Relaxed surfaces of TlBi2ClO4 (P4/mmm)

Miller indices refer to the conventional cell with roughly a = 3.9 Å, c = 9.1 Å. A slab's termination, or an adsorbate's site, needn't be the most stable one. Unless it was free, the lattice is the bulk crystal's, which may come from another functional.

A (001) slab (8 Bi, 4 Cl, 16 O and 4 Tl atoms), relaxed in r2SCAN+rVV10:
32
Lattice="5.4404 0 0 0 5.4404 0 0 0 32.2904" pbc="T T F"
Cl 0 0 7.535
Bi 2.72 0 9.181
Bi 0 2.72 9.181
O 1.371 1.371 10.295
O 4.069 1.371 10.295
O 1.371 4.069 10.295
O 4.069 4.069 10.295
Tl 0 0 11.676
Tl 2.72 2.72 11.696
O 1.358 1.358 13.077
O 4.083 1.358 13.077
O 1.358 4.083 13.077
O 4.083 4.083 13.077
Bi 2.72 0 14.183
Bi 0 2.72 14.183
Cl 0 0 16.149
Cl 2.72 2.72 16.141
Bi 2.72 0 18.108
Bi 0 2.72 18.108
O 1.362 1.362 19.214
O 4.078 1.362 19.214
O 1.362 4.078 19.214
O 4.078 4.078 19.214
Tl 0 0 20.595
Tl 2.72 2.72 20.614
O 1.349 1.349 21.995
O 4.092 1.349 21.995
O 1.349 4.092 21.995
O 4.092 4.092 21.995
Bi 2.72 0 23.11
Bi 0 2.72 23.11
Cl 2.72 2.72 24.756

A (001) slab (12 Bi, 6 Cl, 24 O and 6 Tl atoms), relaxed in r2SCAN+rVV10 with the first 18 atoms held:
48
Lattice="5.4404 0 0 0 5.4404 0 0 0 41.2056" pbc="T T F"
Cl 0 0 16.145
Cl 2.72 2.72 16.145
Bi 2.72 0 18.106
Bi 0 2.72 18.106
O 1.36 1.36 19.212
O 4.08 1.36 19.212
O 1.36 4.08 19.212
O 4.08 4.08 19.212
Tl 0 0 20.603
Tl 2.72 2.72 20.603
O 1.36 1.36 21.993
O 4.08 1.36 21.993
O 1.36 4.08 21.993
O 4.08 4.08 21.993
Bi 2.72 0 23.1
Bi 0 2.72 23.1
Cl 0 0 25.06
Cl 2.72 2.72 25.06
Cl 0 0 7.535
Bi 2.72 0 9.181
Bi 0 2.72 9.181
O 1.371 1.371 10.295
O 4.069 1.371 10.295
O 1.371 4.069 10.295
O 4.069 4.069 10.295
Tl 0 0 11.676
Tl 2.72 2.72 11.696
O 1.358 1.358 13.077
O 4.083 1.358 13.077
O 1.358 4.083 13.077
O 4.083 4.083 13.077
Bi 2.72 0 14.183
Bi 0 2.72 14.183
Bi 2.72 0 27.023
Bi 0 2.72 27.023
O 1.362 1.362 28.129
O 4.078 1.362 28.129
O 1.362 4.078 28.129
O 4.078 4.078 28.129
Tl 0 0 29.51
Tl 2.72 2.72 29.529
O 1.349 1.349 30.91
O 4.092 1.349 30.91
O 1.349 4.092 30.91
O 4.092 4.092 30.91
Bi 2.72 0 32.025
Bi 0 2.72 32.025
Cl 2.72 2.72 33.671
